Relaxed structures: TiN(001) on Sn-ended Ti2SnC(0001) (211 MAX structure)

The metal film is strained to fit the substrate, and the learned potential PET-MAD placed it. DFT then relaxed the substrate's upper half and the film's two nearest planes, with the rest of the film rigid.

The substrate's slab alone (24 C, 24 Sn and 48 Ti atoms), relaxed in r2SCAN+rVV10:
96
Lattice="-9.4684 0 0 3.1561 -10.9331 0 0 0 31.7434" pbc="T T F"
Ti -6.312 -9.111 5.5
Ti -3.156 -9.111 5.5
Ti 0 -9.111 5.5
Ti -4.734 -6.377 5.5
Ti -1.578 -6.377 5.5
Ti 1.578 -6.377 5.5
Ti -6.312 -3.644 5.5
Ti -3.156 -3.644 5.5
Ti 0 -3.644 5.5
Ti -7.89 -0.911 5.5
Ti -4.734 -0.911 5.5
Ti -1.578 -0.911 5.5
C -4.734 -8.2 6.545
C -1.578 -8.2 6.545
C 1.578 -8.2 6.545
C -6.312 -5.466 6.545
C -3.156 -5.466 6.545
C 0 -5.466 6.545
C -7.89 -2.733 6.545
C -4.734 -2.733 6.545
C -1.578 -2.733 6.545
C -6.312 0 6.545
C -3.156 0 6.545
C 0 0 6.545
Ti -4.734 -10.022 7.696
Ti -1.578 -10.022 7.696
Ti 1.578 -10.022 7.696
Ti -6.312 -7.288 7.696
Ti -3.156 -7.288 7.696
Ti 0 -7.288 7.696
Ti -7.89 -4.555 7.696
Ti -4.734 -4.555 7.696
Ti -1.578 -4.555 7.696
Ti -6.312 -1.822 7.696
Ti -3.156 -1.822 7.696
Ti 0 -1.822 7.696
Sn -6.312 -9.111 10.012
Sn -3.156 -9.111 10.012
Sn 0 -9.111 10.012
Sn -4.734 -6.378 10.012
Sn -1.578 -6.378 10.012
Sn 1.578 -6.378 10.012
Sn -6.312 -3.644 10.012
Sn -3.156 -3.644 10.012
Sn 0 -3.644 10.012
Sn -7.89 -0.911 10.012
Sn -4.734 -0.911 10.012
Sn -1.578 -0.911 10.012
Ti -4.734 -10.022 12.323
Ti -1.58 -10.024 12.322
Ti 1.578 -10.023 12.321
Ti -6.313 -7.289 12.325
Ti -3.157 -7.288 12.323
Ti 0 -7.29 12.322
Ti -7.889 -4.557 12.325
Ti -4.735 -4.557 12.326
Ti -1.577 -4.557 12.323
Ti -6.311 -1.825 12.324
Ti -3.156 -1.825 12.322
Ti 0.003 -1.824 12.322
C -4.736 -8.199 13.441
C -1.579 -8.201 13.438
C 1.576 -8.203 13.44
C -6.315 -5.467 13.445
C -3.156 -5.467 13.442
C -0.001 -5.468 13.442
C -7.888 -2.734 13.443
C -4.732 -2.735 13.442
C -1.576 -2.735 13.438
C -6.312 0 13.441
C -3.157 -0.004 13.437
C 0 -0.001 13.439
Ti -6.314 -9.114 14.545
Ti -3.159 -9.108 14.543
Ti -0.003 -9.116 14.54
Ti -4.736 -6.378 14.548
Ti -1.58 -6.379 14.543
Ti 1.573 -6.381 14.547
Ti -3.15 -3.645 14.547
Ti 0.004 -3.643 14.544
Ti -7.887 -0.906 14.543
Ti -4.736 -0.915 14.543
Ti -1.577 -0.913 14.54
Ti -6.311 -3.642 14.551
Sn -4.713 -10.036 17.048
Sn -1.548 -10.02 17.026
Sn 1.598 -10.022 17.034
Sn -3.163 -7.297 17.045
Sn -0.004 -7.297 17.033
Sn -7.888 -4.554 17.042
Sn -4.728 -4.557 17.047
Sn -1.576 -4.571 17.043
Sn -3.181 -1.83 17.037
Sn -0.034 -1.841 17.039
Sn -6.319 -7.292 17.05
Sn -6.345 -1.799 17.071

The substrate's slab alone (24 C, 24 Sn and 48 Ti atoms), relaxed in r2SCAN+rVV10:
96
Lattice="-9.4684 0 0 3.1561 -10.9331 0 0 0 31.7434" pbc="T T F"
Ti -6.312 -9.111 5.5
Ti -3.156 -9.111 5.5
Ti 0 -9.111 5.5
Ti -4.734 -6.377 5.5
Ti -1.578 -6.377 5.5
Ti 1.578 -6.377 5.5
Ti -6.312 -3.644 5.5
Ti -3.156 -3.644 5.5
Ti 0 -3.644 5.5
Ti -7.89 -0.911 5.5
Ti -4.734 -0.911 5.5
Ti -1.578 -0.911 5.5
C -4.734 -8.2 6.545
C -1.578 -8.2 6.545
C 1.578 -8.2 6.545
C -6.312 -5.466 6.545
C -3.156 -5.466 6.545
C 0 -5.466 6.545
C -7.89 -2.733 6.545
C -4.734 -2.733 6.545
C -1.578 -2.733 6.545
C -6.312 0 6.545
C -3.156 0 6.545
C 0 0 6.545
Ti -4.734 -10.022 7.696
Ti -1.578 -10.022 7.696
Ti 1.578 -10.022 7.696
Ti -6.312 -7.288 7.696
Ti -3.156 -7.288 7.696
Ti 0 -7.288 7.696
Ti -7.89 -4.555 7.696
Ti -4.734 -4.555 7.696
Ti -1.578 -4.555 7.696
Ti -6.312 -1.822 7.696
Ti -3.156 -1.822 7.696
Ti 0 -1.822 7.696
Sn -6.312 -9.111 10.012
Sn -3.156 -9.111 10.012
Sn 0 -9.111 10.012
Sn -4.734 -6.378 10.012
Sn -1.578 -6.378 10.012
Sn 1.578 -6.378 10.012
Sn -6.312 -3.644 10.012
Sn -3.156 -3.644 10.012
Sn 0 -3.644 10.012
Sn -7.89 -0.911 10.012
Sn -4.734 -0.911 10.012
Sn -1.578 -0.911 10.012
Ti -4.734 -10.022 12.323
Ti -1.578 -10.022 12.323
Ti 1.578 -10.022 12.323
Ti -6.312 -7.289 12.323
Ti -3.156 -7.289 12.323
Ti 0 -7.289 12.323
Ti -7.89 -4.556 12.323
Ti -4.734 -4.556 12.323
Ti -1.578 -4.556 12.323
Ti -6.312 -1.822 12.323
Ti -3.156 -1.822 12.323
Ti 0 -1.822 12.323
C -4.735 -8.2 13.44
C -1.578 -8.2 13.44
C 1.578 -8.2 13.44
C -6.312 -5.467 13.44
C -3.156 -5.467 13.44
C 0 -5.467 13.44
C -7.891 -2.733 13.44
C -4.734 -2.733 13.44
C -1.578 -2.733 13.44
C -6.312 0 13.44
C -3.156 0 13.44
C 0 0 13.44
Ti -6.312 -9.111 14.539
Ti -3.156 -9.111 14.539
Ti 0 -9.111 14.539
Ti -4.734 -6.378 14.539
Ti -1.578 -6.378 14.539
Ti 1.578 -6.378 14.539
Ti -6.312 -3.644 14.539
Ti -3.156 -3.644 14.539
Ti 0 -3.644 14.539
Ti -7.89 -0.911 14.539
Ti -4.734 -0.911 14.539
Ti -1.578 -0.911 14.539
Sn -4.729 -10.019 17.037
Sn -1.573 -10.019 17.037
Sn 1.583 -10.019 17.037
Sn -6.307 -7.286 17.037
Sn -3.151 -7.286 17.037
Sn 0.005 -7.286 17.037
Sn -7.885 -4.552 17.037
Sn -4.729 -4.552 17.037
Sn -1.573 -4.552 17.037
Sn -6.307 -1.819 17.037
Sn -3.151 -1.819 17.037
Sn 0.005 -1.819 17.037

The strained film alone (44 N and 44 Ti atoms), relaxed in r2SCAN+rVV10:
88
Lattice="-9.4684 0 0 3.1561 -10.9331 0 0 0 31.7434" pbc="T T F"
N -2.196 -10.223 19.336
N -5.065 -9.229 19.336
N 1.534 -8.235 19.336
N -1.335 -7.241 19.336
N -4.204 -6.247 19.336
N -7.073 -5.253 19.336
N -0.474 -4.259 19.336
N -3.343 -3.265 19.336
N -6.213 -2.271 19.336
N -9.082 -1.277 19.336
N -2.483 -0.283 19.336
Ti 2.539 -10.223 19.483
Ti -0.331 -9.229 19.483
Ti -3.2 -8.235 19.483
Ti -6.069 -7.241 19.483
Ti 0.53 -6.247 19.483
Ti -2.339 -5.254 19.483
Ti -5.208 -4.26 19.483
Ti -8.078 -3.266 19.483
Ti -1.478 -2.272 19.483
Ti -4.348 -1.278 19.483
Ti -7.217 -0.284 19.483
N 2.539 -10.223 21.444
N -0.331 -9.229 21.444
N -3.2 -8.235 21.444
N -6.069 -7.241 21.444
N 0.53 -6.248 21.444
N -2.339 -5.254 21.444
N -5.208 -4.26 21.444
N -8.077 -3.266 21.444
N -1.478 -2.272 21.444
N -4.347 -1.278 21.444
N -7.217 -0.284 21.444
Ti -2.196 -10.223 21.473
Ti -5.065 -9.229 21.473
Ti 1.534 -8.235 21.473
Ti -1.335 -7.241 21.473
Ti -4.204 -6.247 21.473
Ti -7.073 -5.253 21.473
Ti -0.474 -4.259 21.473
Ti -3.343 -3.265 21.473
Ti -6.213 -2.271 21.473
Ti -9.082 -1.278 21.473
Ti -2.483 -0.284 21.473
N -2.196 -10.223 23.55
Ti 2.538 -10.223 23.55
N -5.065 -9.229 23.55
Ti -0.331 -9.229 23.55
Ti -3.2 -8.235 23.55
N 1.534 -8.235 23.55
Ti -6.069 -7.241 23.55
N -1.335 -7.241 23.55
N -4.204 -6.248 23.55
Ti 0.53 -6.248 23.55
N -7.074 -5.254 23.55
Ti -2.339 -5.254 23.55
Ti -5.209 -4.26 23.55
N -0.474 -4.26 23.55
Ti -8.078 -3.266 23.55
N -3.344 -3.266 23.55
N -6.213 -2.272 23.55
Ti -1.479 -2.272 23.55
N -9.082 -1.278 23.55
Ti -4.348 -1.278 23.55
Ti -7.217 -0.284 23.55
N -2.483 -0.284 23.55
Ti -2.196 -10.223 25.662
N 2.538 -10.223 25.662
Ti -5.065 -9.229 25.662
N -0.331 -9.229 25.662
N -3.2 -8.235 25.662
Ti 1.534 -8.235 25.662
N -6.069 -7.241 25.662
Ti -1.335 -7.241 25.662
Ti -4.205 -6.248 25.662
N 0.53 -6.248 25.662
Ti -7.074 -5.254 25.662
N -2.339 -5.254 25.662
N -5.209 -4.26 25.662
Ti -0.475 -4.26 25.662
N -8.078 -3.266 25.662
Ti -3.344 -3.266 25.662
Ti -6.213 -2.272 25.662
N -1.479 -2.272 25.662
Ti -9.082 -1.278 25.662
N -4.348 -1.278 25.662
N -7.217 -0.284 25.662
Ti -2.483 -0.284 25.662
